Relaxed structures from a DFT study of the intrinsic stacking fault on (111) in a random diamond-cubic Si0.833Ge0.167 alloy

They can include metastable forms and reference structures, such as a clean host or a free molecule. Learned potentials proposed many of the starting structures, and made any amorphous part.

The alloy (Ge24Si120), relaxed in r2SCAN:
144
Lattice="11.6217 -6.7098 0 0 13.4196 0 -1.937 1.1183 19.0177" pbc="T T T"
Ge 5.813 -1.076 0.416
Si 9.698 -1.111 0.419
Si 0.004 2.229 0.361
Si 3.84 2.222 0.4
Si 7.792 2.236 0.408
Si 1.934 5.582 0.392
Si 5.818 5.622 0.406
Si 9.68 5.585 0.391
Ge 3.837 8.93 0.417
Si 7.778 8.922 0.412
Si -0.008 8.953 0.403
Si 1.924 12.299 0.364
Si 5.821 -1.114 2.825
Si 9.684 -1.078 2.795
Ge 0.022 2.226 2.772
Si 3.866 2.218 2.772
Si 7.787 2.229 2.779
Si 1.941 5.598 2.777
Si 5.81 5.629 2.78
Si 9.666 5.583 2.772
Si 0.001 8.947 2.787
Si 3.862 8.938 2.828
Si 7.708 8.931 2.783
Ge 1.947 12.28 2.784
Ge 5.822 3.36 3.547
Ge 9.648 -3.337 3.591
Si 3.899 0.007 3.598
Si 7.753 0.014 3.595
Si 1.975 3.371 3.574
Si 9.695 3.357 3.584
Si 0.006 6.719 3.578
Si 3.869 6.707 3.589
Si 7.745 6.71 3.584
Si 1.931 10.027 3.604
Si 5.793 10.063 3.58
Si -0.028 13.391 3.562
Si 1.972 3.381 5.926
Si 9.685 3.354 5.95
Si 7.735 6.71 5.948
Si 0.002 6.751 5.941
Si 5.804 10.055 5.937
Si 9.653 -3.361 5.979
Si 3.915 -0.028 5.952
Si 7.761 -0.001 5.958
Ge 5.817 3.349 5.987
Si 3.865 6.713 5.952
Si 1.939 10.057 5.962
Ge -0.033 13.404 5.95
Si 7.726 -2.238 6.714
Ge 1.977 1.131 6.743
Si 9.685 1.129 6.738
Ge 0.006 4.485 6.734
Si 1.94 7.831 6.75
Si 5.802 7.825 6.709
Si 0 11.144 6.748
Si 3.878 11.167 6.738
Si 5.827 1.079 6.769
Si 3.863 4.497 6.762
Si 7.777 4.491 6.754
Si 9.64 7.84 6.756
Si 9.686 -5.567 9.11
Ge 7.71 -2.244 9.107
Si 1.95 1.118 9.136
Si 5.806 1.111 9.13
Si 9.692 1.16 9.1
Si 0.048 4.466 9.127
Si 3.872 4.464 9.121
Si 7.731 4.462 9.108
Si 1.931 7.823 9.117
Ge 5.801 7.817 9.11
Si 0.022 11.17 9.099
Si 3.862 11.183 9.105
Si 5.765 -1.109 9.925
Ge 9.713 -1.1 9.896
Si 0.012 2.235 9.873
Si 3.876 2.237 9.915
Si 7.744 2.239 9.893
Si 1.961 5.592 9.912
Si 5.803 5.557 9.911
Ge 9.688 5.591 9.916
Si 7.76 8.93 9.926
Si 0.006 8.957 9.897
Si 3.842 8.96 9.911
Si 1.934 12.3 9.872
Si 5.776 -1.133 12.281
Si 9.678 -1.139 12.278
Ge 0.003 2.235 12.269
Si 3.894 2.245 12.279
Si 7.75 2.274 12.255
Si 1.981 5.58 12.268
Si 5.816 5.595 12.273
Si 9.674 5.593 12.316
Si 3.864 8.937 12.272
Si 7.734 8.94 12.281
Si -0.008 8.972 12.257
Ge 1.931 12.292 12.275
Si 9.658 -3.353 13.046
Ge 0.011 6.706 13.037
Si 3.883 0.019 13.073
Ge 7.74 0.012 13.06
Si 1.97 3.363 13.071
Si 5.822 3.371 13.059
Si 9.682 3.358 13.07
Si 3.89 6.712 13.061
Si 7.74 6.711 13.073
Si 1.932 10.029 13.076
Si 5.795 10.054 13.055
Si -0.025 13.405 13.095
Ge 9.709 -3.38 15.435
Si 3.849 -0.008 15.426
Si 1.96 3.35 15.431
Si 5.818 3.394 15.418
Si 9.677 3.359 15.436
Si 3.881 6.715 15.428
Si 7.74 6.709 15.436
Si 5.778 10.047 15.414
Si 1.924 10.055 15.436
Si -0.002 13.404 15.447
Si 7.762 0.028 15.451
Ge 0.011 6.717 15.472
Si 1.929 1.116 16.22
Ge 5.8 1.14 16.236
Si 0.042 4.453 16.25
Si 3.883 4.484 16.201
Si 7.749 4.483 16.227
Si 1.973 7.841 16.248
Si 5.81 7.826 16.228
Si 9.681 7.782 16.238
Si -0.006 11.171 16.224
Si 3.857 11.177 16.177
Ge 7.716 -2.224 16.254
Si 9.669 1.143 16.26
Ge 3.901 -2.251 18.588
Si 1.903 1.132 18.597
Si 5.85 1.142 18.644
Si 9.687 1.126 18.636
Si -0.005 4.468 18.619
Ge 3.879 4.469 18.622
Si 7.757 4.478 18.611
Si 1.935 7.797 18.619
Si 5.818 7.826 18.611
Si 9.672 7.82 18.613
Si -0.037 11.191 18.601
Si 7.751 -2.23 18.666

The alloy (Ge24Si120), relaxed in r2SCAN:
144
Lattice="11.6217 -6.7098 0 0 13.4196 0 0 -2.2366 19.0181" pbc="T T T"
Ge 7.781 -4.481 0.418
Si 1.937 -1.125 0.356
Si 5.797 -1.087 0.403
Si 9.699 -1.115 0.412
Si 0.013 2.237 0.401
Si 3.846 2.217 0.411
Si 7.78 2.23 0.41
Si 11.615 2.236 0.395
Si 1.931 5.593 0.395
Ge 5.81 5.619 0.419
Si 9.691 5.575 0.392
Si 3.835 8.943 0.378
Si 7.76 -4.476 2.827
Ge 1.959 -1.128 2.769
Si 5.801 -1.129 2.775
Si 9.719 -1.129 2.783
Si 3.877 2.241 2.788
Si 11.603 2.23 2.775
Si 0 2.272 2.782
Si 7.75 2.272 2.783
Si 1.94 5.59 2.782
Si 5.805 5.588 2.83
Si 9.644 5.578 2.771
Ge 3.877 8.928 2.792
Ge 11.583 -6.693 3.585
Si 5.837 -3.346 3.589
Si 9.692 -3.346 3.591
Si 3.909 0.016 3.581
Ge 7.758 0.005 3.556
Si 1.94 3.363 3.577
Si 5.808 3.354 3.584
Si 9.683 3.359 3.582
Si 0.01 6.71 3.58
Si 3.869 6.671 3.603
Si 7.734 6.707 3.59
Si 1.905 10.04 3.567
Si 5.852 -3.381 5.945
Si 3.907 0.026 5.931
Si 1.936 3.396 5.939
Si 5.803 3.36 5.95
Si 9.672 3.358 5.946
Si -0.001 6.709 5.947
Si 7.743 6.699 5.944
Si 11.589 -6.715 5.975
Si 9.699 -3.357 5.956
Ge 7.754 -0.005 5.993
Si 3.875 6.701 5.961
Ge 1.902 10.051 5.954
Si 9.664 -5.592 6.716
Ge 3.914 -2.223 6.743
Ge 1.94 1.132 6.734
Si -0.001 4.485 6.737
Si 3.875 4.476 6.748
Si 7.739 4.47 6.713
Si 1.936 7.791 6.747
Si 5.814 7.814 6.735
Si 7.764 -2.276 6.768
Si 5.8 1.145 6.764
Si 9.714 1.139 6.753
Si 11.575 4.488 6.757
Ge 9.647 -5.598 9.108
Si 3.887 -2.237 9.135
Si 7.743 -2.244 9.129
Si 1.984 1.112 9.128
Si 5.809 1.111 9.122
Si 9.669 1.11 9.108
Si 0.007 4.516 9.099
Si 3.868 4.467 9.116
Ge 7.737 4.461 9.113
Si 1.959 7.816 9.098
Si 5.798 7.83 9.103
Si 0 11.209 9.11
Si 7.702 -4.465 9.925
Si 1.95 -1.122 9.87
Si 5.814 -1.118 9.913
Si 9.681 -1.116 9.891
Si 3.898 2.236 9.913
Si 7.741 2.201 9.915
Ge 0.028 2.255 9.899
Si 1.943 5.601 9.896
Si 5.779 5.605 9.91
Si 9.696 5.575 9.929
Ge 0.006 8.946 9.917
Si 3.871 8.945 9.872
Si 7.714 -4.489 12.281
Si 11.615 -4.494 12.28
Ge 1.94 -1.123 12.266
Si 5.831 -1.111 12.278
Si 9.689 -1.082 12.252
Si 3.918 2.223 12.269
Si 7.754 2.237 12.278
Si 11.614 2.238 12.317
Si 1.929 5.615 12.256
Si 5.801 5.582 12.272
Si 9.671 5.584 12.284
Ge 3.867 8.938 12.274
Si 11.598 -6.71 13.043
Ge 1.949 3.35 13.038
Si 5.82 -3.335 13.07
Ge 9.675 -3.341 13.059
Si 3.904 0.006 13.069
Si 7.76 0.011 13.06
Si 11.62 0.003 13.069
Si 5.826 3.357 13.063
Si 9.68 3.355 13.075
Si 3.869 6.675 13.071
Si 7.732 6.7 13.058
Si 1.912 10.05 13.1
Si 5.786 -3.361 15.423
Ge 0.031 -0.026 15.432
Si 3.893 -0.007 15.428
Si 7.755 0.033 15.419
Si 11.615 0.005 15.435
Si 5.817 3.361 15.43
Si 9.681 3.353 15.437
Si 3.86 6.703 15.428
Si 7.716 6.694 15.419
Si 9.697 -3.325 15.451
Ge 1.948 3.361 15.474
Si 1.936 10.052 15.456
Ge 9.662 -5.579 16.243
Si 3.87 -2.238 16.225
Si 5.817 1.125 16.187
Si 9.684 1.125 16.225
Si 11.618 4.432 16.247
Si 3.908 4.492 16.245
Si 7.749 4.469 16.222
Si 1.932 7.816 16.226
Si 5.791 7.826 16.175
Ge 7.733 -2.22 16.25
Si 11.606 -2.211 16.256
Si 1.979 1.098 16.258
Si 9.722 -5.571 18.647
Si 3.864 -2.233 18.607
Si 11.618 -2.229 18.63
Si 1.942 1.117 18.632
Ge 5.809 1.083 18.599
Si 9.692 1.112 18.608
Si 3.848 4.491 18.614
Si 7.782 4.458 18.598
Si 11.619 4.471 18.627
Si 1.916 7.824 18.607
Ge 5.785 7.844 18.587
Si 7.754 -2.238 18.668

The alloy (Ge24Si120), relaxed in r2SCAN:
144
Lattice="11.6217 -6.7098 0 0 13.4196 0 1.937 1.1183 19.018" pbc="T T T"
Si 11.63 -4.491 0.395
Si 5.795 -1.08 0.382
Ge 9.695 -1.112 0.42
Si 3.853 2.225 0.371
Si 7.768 2.232 0.405
Si 11.633 2.241 0.396
Si 1.948 5.597 0.394
Si 5.813 5.618 0.411
Si 9.685 5.582 0.393
Si 3.841 8.944 0.411
Ge 7.765 8.923 0.423
Si 1.93 12.293 0.389
Si 11.584 -4.489 2.773
Ge 5.817 -1.132 2.796
Si 9.699 -1.116 2.83
Ge 3.895 2.226 2.778
Si 7.746 2.225 2.776
Si 11.655 2.227 2.772
Si 1.936 5.629 2.777
Si 5.817 5.605 2.788
Si 9.68 5.623 2.772
Si 3.871 8.946 2.79
Si 7.74 8.936 2.833
Si 1.92 12.291 2.771
Si 9.671 -3.358 3.585
Si 3.841 -0.027 3.57
Si 7.777 0.011 3.598
Si 11.631 0.013 3.59
Ge 1.899 3.374 3.587
Si 5.849 3.374 3.572
Ge 9.699 3.361 3.556
Si 3.875 6.718 3.578
Si 7.747 6.707 3.595
Si 11.617 6.708 3.574
Si 5.805 10.027 3.599
Si 1.942 10.065 3.581
Si 9.68 -3.365 5.941
Si 5.845 3.381 5.925
Si 3.872 6.749 5.94
Si 11.607 6.71 5.941
Si 1.933 10.063 5.947
Ge 3.837 -0.015 5.956
Si 7.79 -0.026 5.951
Si 11.636 -0.001 5.956
Ge 9.693 3.349 5.994
Si 1.903 3.351 5.976
Si 7.741 6.712 5.957
Si 5.812 10.057 5.958
Si 7.751 -2.252 6.735
Si 11.599 -2.237 6.716
Ge 5.85 1.131 6.742
Ge 3.877 4.484 6.733
Si 1.935 7.839 6.739
Si 5.811 7.83 6.747
Si 9.677 7.825 6.711
Si 3.87 11.142 6.745
Si 1.887 1.132 6.754
Si 9.702 1.079 6.771
Si 7.736 4.497 6.765
Si 11.65 4.493 6.756
Si 7.735 -2.236 9.102
Ge 11.584 -2.244 9.109
Si 1.935 1.144 9.109
Si 5.824 1.118 9.134
Si 9.68 1.111 9.133
Si 3.921 4.466 9.126
Si 7.745 4.463 9.123
Si 11.605 4.464 9.11
Si 5.804 7.822 9.116
Ge 9.675 7.816 9.111
Si 1.944 7.87 9.1
Si 3.894 11.169 9.097
Si 11.633 -4.489 9.93
Si 5.807 -1.12 9.868
Si 9.639 -1.109 9.927
Si 3.887 2.234 9.87
Si 7.751 2.237 9.916
Si 11.62 2.24 9.895
Ge 1.967 5.611 9.899
Si 5.836 5.591 9.912
Si 9.678 5.557 9.913
Si 3.881 8.956 9.898
Si 7.716 8.961 9.907
Ge 1.943 12.302 9.916
Si 11.608 -4.48 12.285
Ge 5.804 -1.128 12.27
Si 9.651 -1.134 12.283
Ge 3.879 2.233 12.266
Si 7.769 2.245 12.281
Si 11.628 2.274 12.256
Si 1.934 5.572 12.281
Si 5.856 5.578 12.267
Si 9.692 5.595 12.275
Si 7.738 8.938 12.268
Si 3.867 8.972 12.257
Si 1.929 12.304 12.316
Si 1.914 3.355 13.042
Ge 3.889 6.706 13.041
Si 9.667 -3.367 13.058
Si 3.85 -0.015 13.095
Si 7.754 0.018 13.068
Ge 11.613 0.013 13.062
Si 5.842 3.362 13.073
Si 9.698 3.37 13.059
Si 7.763 6.714 13.057
Si 11.616 6.71 13.077
Si 5.806 10.03 13.071
Si 1.937 10.071 13.073
Si 9.649 -3.376 15.419
Si 3.872 -0.016 15.449
Si 7.718 -0.009 15.419
Ge 1.966 3.328 15.429
Si 5.83 3.349 15.435
Si 9.693 3.393 15.417
Si 7.753 6.719 15.422
Si 11.616 6.706 15.441
Si 1.933 10.073 15.439
Si 5.798 10.056 15.43
Si 11.636 0.028 15.454
Ge 3.89 6.717 15.476
Si 7.726 -2.241 16.178
Ge 11.594 -2.23 16.241
Si 1.935 1.073 16.241
Si 5.802 1.113 16.224
Ge 9.666 1.137 16.231
Si 7.757 4.487 16.186
Si 11.623 4.479 16.236
Si 9.682 7.82 16.226
Si 3.874 11.173 16.231
Si 3.911 4.454 16.259
Si 5.851 7.848 16.255
Si 1.925 7.855 16.251
Si 11.649 -2.253 18.643
Ge 7.719 -2.219 18.591
Si 1.933 1.105 18.617
Si 5.79 1.121 18.607
Si 9.665 1.136 18.639
Si 3.87 4.472 18.634
Ge 7.748 4.479 18.6
Si 11.632 4.465 18.625
Si 1.966 7.85 18.621
Si 5.82 7.839 18.632
Si 9.689 7.794 18.606
Si 3.867 11.183 18.614

The alloy (Ge24Si120), relaxed in r2SCAN:
144
Lattice="11.6217 -6.7098 0 0 13.4196 0 0 -2.2366 19.018" pbc="T T T"
Si 3.835 -2.219 0.347
Si 1.939 1.118 0.345
Si 9.695 -5.599 0.384
Ge 7.774 -2.222 0.399
Si 5.799 1.106 0.387
Si 9.696 1.14 0.386
Si 0.01 4.475 0.382
Si 3.845 4.48 0.392
Si 7.784 4.481 0.387
Si 11.62 4.466 0.367
Si 1.927 7.825 0.378
Ge 5.808 7.788 0.395
Si 11.607 4.432 2.743
Si 9.651 -5.583 2.762
Si 7.756 -2.271 2.8
Ge 3.881 -2.241 2.762
Si 11.618 -2.224 2.766
Ge 1.958 1.147 2.759
Si 5.796 1.144 2.756
Si 9.711 1.134 2.76
Si 3.875 4.496 2.771
Si 7.751 4.471 2.768
Si 1.939 7.814 2.761
Si 5.812 7.812 2.804
Ge 7.751 0.001 3.549
Si 1.909 10.041 3.535
Ge 11.592 -6.735 3.571
Si 5.839 -3.386 3.58
Si 9.697 -3.358 3.573
Si 3.906 0.02 3.575
Si 9.68 3.349 3.565
Si 1.938 3.409 3.572
Si 5.805 3.368 3.557
Si 0.002 6.715 3.563
Si 3.872 6.716 3.575
Si 7.741 6.7 3.564
Si 3.908 0.028 5.938
Si 11.619 -0.003 5.948
Si 1.935 3.4 5.948
Si 5.802 3.366 5.943
Si 9.672 3.357 5.948
Si 7.741 6.7 5.939
Ge 1.904 10.051 5.945
Si 11.59 -6.721 5.978
Si 5.852 -3.388 5.953
Si 9.698 -3.364 5.956
Ge 7.755 -0.001 6.001
Si 3.876 6.706 5.956
Si 9.664 -5.598 6.72
Si 11.617 -2.226 6.746
Ge 1.938 1.131 6.743
Si 7.739 4.471 6.716
Si 1.935 7.791 6.748
Si 5.814 7.81 6.747
Si 7.764 -2.278 6.771
Ge 3.914 -2.225 6.75
Si 9.716 1.14 6.763
Si 5.799 1.151 6.768
Si 3.876 4.481 6.751
Si 11.578 4.483 6.762
Ge 9.648 -5.6 9.112
Si 3.887 -2.238 9.141
Si 7.743 -2.244 9.133
Si 1.982 1.113 9.136
Si 5.809 1.114 9.126
Si 9.669 1.109 9.117
Si 0.004 4.516 9.106
Si 3.869 4.47 9.119
Ge 7.737 4.462 9.116
Si 1.958 7.816 9.1
Si 5.799 7.827 9.112
Si 0.002 11.206 9.115
Si 7.703 -4.464 9.929
Si 1.95 -1.121 9.877
Si 5.814 -1.115 9.915
Si 9.68 -1.115 9.9
Si 3.898 2.24 9.917
Si 7.742 2.204 9.919
Ge 0.026 2.257 9.906
Si 1.943 5.603 9.899
Si 5.779 5.606 9.916
Si 9.698 5.574 9.931
Ge 0.007 8.946 9.924
Si 3.87 8.945 9.877
Si 7.715 -4.489 12.285
Si 11.615 -4.494 12.287
Ge 1.942 -1.122 12.273
Si 5.831 -1.108 12.281
Si 9.688 -1.081 12.262
Si 3.918 2.226 12.273
Si 7.754 2.241 12.281
Si 11.614 2.238 12.324
Si 1.928 5.616 12.259
Si 5.801 5.583 12.276
Si 9.673 5.584 12.286
Ge 3.867 8.937 12.28
Si 11.598 -6.711 13.05
Ge 1.948 3.351 13.044
Si 5.821 -3.335 13.071
Ge 9.674 -3.343 13.069
Si 3.906 0.008 13.075
Si 7.758 0.015 13.063
Si 5.826 3.358 13.067
Si 9.68 3.355 13.08
Si -0.001 6.713 13.077
Si 3.867 6.672 13.077
Si 7.733 6.697 13.06
Si 1.913 10.049 13.106
Si 5.787 -3.361 15.424
Ge 0.031 -0.03 15.438
Si 3.894 -0.006 15.437
Si 7.752 0.036 15.422
Si 11.614 0.004 15.444
Si 5.817 3.362 15.434
Si 9.681 3.352 15.443
Si 3.859 6.698 15.435
Si 7.718 6.689 15.42
Si 9.696 -3.328 15.462
Ge 1.946 3.361 15.479
Si 1.936 10.049 15.461
Ge 9.662 -5.585 16.244
Si 3.87 -2.24 16.222
Ge 7.731 -2.215 16.245
Si 5.817 1.131 16.194
Si 9.683 1.126 16.227
Si 11.62 4.428 16.249
Si 3.907 4.488 16.25
Si 7.751 4.467 16.229
Si 1.933 7.815 16.232
Si 5.793 7.823 16.168
Si 11.604 -2.212 16.259
Si 1.977 1.1 16.256
Si 9.716 -5.608 18.63
Si 3.871 -2.23 18.584
Si 7.755 -2.193 18.64
Si 11.611 -2.234 18.614
Si 1.937 1.113 18.61
Ge 5.814 1.131 18.594
Si 9.695 1.122 18.592
Si 3.842 4.454 18.602
Si 7.783 4.458 18.592
Si 1.922 7.819 18.595
Ge 5.784 7.84 18.559
Si 0.004 11.173 18.609

The alloy (Ge24Si120), relaxed in r2SCAN:
144
Lattice="11.6217 -6.7098 0 0 13.4196 0 1.937 1.1183 19.0181" pbc="T T T"
Si 1.935 1.111 0.332
Si 3.834 11.195 0.345
Ge 7.771 -2.217 0.406
Si 11.627 -2.232 0.377
Si 5.805 1.101 0.399
Si 9.689 1.131 0.384
Si 3.847 4.482 0.391
Si 7.781 4.488 0.374
Si 11.629 4.473 0.373
Si 1.924 7.83 0.382
Ge 5.812 7.792 0.399
Si 9.701 7.817 0.388
Ge 1.931 1.093 2.74
Si 7.73 4.497 2.747
Si 7.748 -2.243 2.812
Si 11.592 -2.215 2.756
Si 5.825 1.123 2.777
Si 9.682 1.088 2.757
Si 3.898 4.507 2.767
Si 11.638 4.475 2.751
Si 1.931 7.827 2.766
Si 5.82 7.828 2.809
Si 9.677 7.82 2.771
Ge 3.881 11.169 2.758
Ge 9.677 3.35 3.539
Si 5.819 3.367 3.544
Si 9.685 -3.361 3.56
Si 3.9 0.008 3.551
Si 7.756 -0.008 3.573
Si 11.617 0.004 3.563
Ge 1.933 3.391 3.572
Si 3.875 6.731 3.572
Si 7.746 6.707 3.576
Si 11.596 6.687 3.57
Si 5.837 10.046 3.588
Si 1.915 10.051 3.573
Si 9.68 -3.365 5.936
Si 7.79 -0.027 5.949
Si 11.629 -0.006 5.949
Si 5.842 3.383 5.92
Si 3.869 6.75 5.949
Si 11.607 6.707 5.95
Ge 3.85 -0.009 5.954
Ge 9.69 3.35 5.993
Si 1.908 3.352 5.977
Si 7.743 6.716 5.957
Si 1.93 10.059 5.953
Si 5.818 10.058 5.964
Si 7.754 -2.251 6.745
Si 11.6 -2.239 6.718
Ge 3.878 4.485 6.748
Si 1.929 7.835 6.745
Si 9.678 7.827 6.72
Si 3.873 11.145 6.744
Si 1.893 1.131 6.753
Ge 5.857 1.137 6.756
Si 9.7 1.078 6.772
Si 7.733 4.499 6.764
Si 11.649 4.491 6.765
Si 5.812 7.831 6.754
Si 7.737 -2.236 9.11
Ge 11.585 -2.245 9.11
Si 1.938 1.142 9.109
Si 5.826 1.12 9.145
Si 9.679 1.111 9.134
Si 3.921 4.466 9.139
Si 7.744 4.464 9.124
Si 11.603 4.462 9.118
Si 5.804 7.823 9.121
Ge 9.675 7.817 9.119
Si 1.94 7.868 9.106
Si 3.894 11.17 9.097
Si 11.635 -4.49 9.931
Si 5.807 -1.121 9.874
Si 9.64 -1.11 9.929
Si 3.886 2.232 9.878
Si 7.752 2.239 9.921
Si 11.616 2.238 9.901
Ge 1.964 5.609 9.906
Si 5.835 5.592 9.919
Si 9.675 5.557 9.917
Si 3.877 8.956 9.898
Si 7.715 8.96 9.915
Ge 1.942 12.3 9.92
Si 11.61 -4.481 12.286
Ge 5.804 -1.129 12.277
Si 9.652 -1.134 12.284
Ge 3.877 2.232 12.274
Si 7.769 2.246 12.285
Si 11.624 2.272 12.263
Si 1.931 5.57 12.287
Si 5.855 5.58 12.275
Si 9.689 5.595 12.28
Si 7.737 8.937 12.276
Si 3.864 8.971 12.258
Si 1.929 12.303 12.321
Ge 3.886 6.707 13.045
Si 9.67 -3.366 13.058
Si 3.851 -0.015 13.105
Si 7.757 0.019 13.07
Ge 11.613 0.012 13.07
Si 1.914 3.356 13.051
Si 5.842 3.362 13.077
Si 9.697 3.372 13.066
Si 7.763 6.714 13.07
Si 11.616 6.709 13.077
Si 5.805 10.028 13.076
Si 1.935 10.069 13.076
Si 9.655 -3.374 15.417
Si 7.724 -0.007 15.42
Ge 1.968 3.329 15.44
Si 5.831 3.35 15.438
Si 9.692 3.394 15.424
Si 7.755 6.718 15.438
Si 11.617 6.706 15.44
Si 1.93 10.071 15.443
Si 5.797 10.055 15.435
Si 3.875 -0.014 15.46
Si 11.634 0.028 15.463
Ge 3.885 6.718 15.481
Si 7.731 -2.241 16.169
Ge 11.596 -2.23 16.248
Si 1.933 1.073 16.239
Si 5.81 1.115 16.225
Ge 9.667 1.14 16.238
Si 7.754 4.484 16.196
Si 11.622 4.481 16.236
Si 9.688 7.825 16.226
Si 3.87 11.171 16.229
Si 3.915 4.457 16.259
Si 5.844 7.846 16.253
Si 1.92 7.855 16.257
Si 11.648 -2.254 18.636
Ge 7.722 -2.224 18.56
Si 1.939 1.107 18.595
Si 5.812 1.122 18.588
Si 9.689 1.159 18.631
Si 3.873 4.468 18.615
Ge 7.75 4.481 18.595
Si 11.636 4.477 18.606
Si 1.926 7.833 18.613
Si 5.779 7.813 18.607
Si 9.722 7.819 18.587
Si 3.859 11.174 18.591

The alloy (Ge24Si120), relaxed in r2SCAN:
144
Lattice="11.6217 -6.7098 0 0 13.4196 0 -1.937 1.1183 19.0182" pbc="T T T"
Si 1.94 1.115 0.345
Si 3.829 11.198 0.343
Ge 7.769 -2.212 0.405
Si 5.802 1.093 0.388
Si 9.687 1.138 0.394
Si 0.014 4.479 0.381
Si 3.842 4.484 0.378
Si 7.792 4.485 0.378
Si 1.927 7.831 0.381
Ge 5.812 7.788 0.398
Si 9.699 7.815 0.375
Si 0.002 11.175 0.378
Si 3.852 4.508 2.749
Si 9.677 7.794 2.75
Si 7.729 -2.224 2.809
Ge 1.939 1.125 2.762
Si 5.817 1.088 2.759
Si 9.681 1.124 2.775
Si 0.022 4.504 2.763
Si 7.782 4.487 2.753
Si 1.934 7.833 2.765
Si 5.819 7.815 2.809
Si -0.007 11.163 2.761
Ge 3.865 11.172 2.756
Ge 5.812 3.36 3.528
Si -0.025 13.392 3.535
Ge 9.697 -3.364 3.57
Si 3.902 0.002 3.583
Si 7.751 0.006 3.579
Si 1.943 3.398 3.56
Si 9.684 3.353 3.569
Si -0.001 6.728 3.561
Si 3.865 6.723 3.573
Si 7.755 6.699 3.575
Si 1.908 10.049 3.576
Si 5.823 10.045 3.574
Si 1.966 3.386 5.929
Si -0.002 6.75 5.943
Si 5.801 10.055 5.945
Ge -0.031 13.404 5.945
Si 9.662 -3.366 5.979
Si 3.917 -0.029 5.953
Si 7.757 -0.002 5.96
Ge 5.816 3.352 5.986
Si 9.682 3.353 5.952
Si 3.862 6.719 5.954
Si 7.739 6.709 5.955
Si 1.937 10.058 5.956
Si 7.73 -2.241 6.715
Ge 1.978 1.133 6.746
Si 9.681 1.128 6.744
Si 5.802 7.825 6.717
Si -0.002 11.144 6.749
Si 3.874 11.166 6.744
Si 5.825 1.081 6.774
Ge 0.004 4.487 6.751
Si 3.861 4.502 6.764
Si 7.776 4.491 6.762
Si 1.935 7.834 6.754
Si 9.644 7.839 6.764
Si 9.688 -5.569 9.116
Ge 7.714 -2.246 9.109
Si 1.95 1.118 9.139
Si 5.805 1.112 9.135
Si 9.691 1.16 9.105
Si 0.048 4.468 9.141
Si 3.872 4.465 9.123
Si 7.73 4.461 9.116
Si 1.93 7.824 9.121
Ge 5.801 7.816 9.117
Si 0.022 11.17 9.101
Si 3.861 11.182 9.11
Si 5.768 -1.111 9.926
Ge 9.713 -1.1 9.907
Si 0.015 2.233 9.879
Si 3.877 2.238 9.917
Si 7.745 2.237 9.9
Si 1.963 5.594 9.919
Si 5.804 5.556 9.918
Ge 9.691 5.589 9.922
Si 7.762 8.928 9.931
Si 0.006 8.957 9.901
Si 3.843 8.959 9.916
Si 1.934 12.3 9.875
Si 5.779 -1.134 12.282
Si 9.678 -1.14 12.287
Ge 0.005 2.233 12.275
Si 3.895 2.246 12.282
Si 7.752 2.272 12.262
Si 1.981 5.581 12.275
Si 5.817 5.595 12.28
Si 9.677 5.592 12.322
Si 3.865 8.937 12.277
Si 7.736 8.939 12.286
Si -0.008 8.971 12.26
Ge 1.931 12.292 12.277
Ge 0.01 6.707 13.046
Si 9.66 -3.356 13.051
Si 3.883 0.02 13.07
Ge 7.737 0.011 13.069
Si 1.97 3.364 13.077
Si 5.822 3.371 13.063
Si 9.683 3.358 13.076
Si 3.889 6.713 13.069
Si 7.742 6.71 13.078
Si 1.93 10.03 13.076
Si 5.796 10.054 13.06
Si -0.024 13.404 13.104
Ge 9.712 -3.383 15.44
Si 3.849 -0.006 15.422
Si 1.958 3.351 15.438
Si 5.816 3.395 15.421
Si 9.677 3.359 15.442
Si 3.878 6.717 15.437
Si 7.743 6.706 15.442
Si 5.781 10.047 15.421
Si 1.921 10.057 15.435
Si 7.759 0.028 15.461
Ge 0.007 6.719 15.483
Si -0.001 13.404 15.458
Si 1.933 1.115 16.221
Ge 5.795 1.141 16.236
Si 3.881 4.485 16.201
Si 7.748 4.48 16.229
Si 1.969 7.847 16.249
Si 5.813 7.823 16.224
Si 9.683 7.781 16.245
Si -0.006 11.171 16.229
Si 3.856 11.179 16.172
Ge 7.723 -2.228 16.253
Si 9.665 1.145 16.262
Si 0.039 4.454 16.253
Si 7.777 -2.25 18.643
Si 1.934 1.121 18.583
Si 9.672 1.126 18.62
Si 5.818 1.161 18.628
Si -0.001 4.466 18.605
Ge 3.88 4.481 18.604
Si 7.763 4.474 18.596
Si 1.905 7.815 18.601
Si 5.846 7.815 18.584
Si 9.692 7.814 18.604
Si -0.017 11.174 18.592
Ge 3.846 11.196 18.564
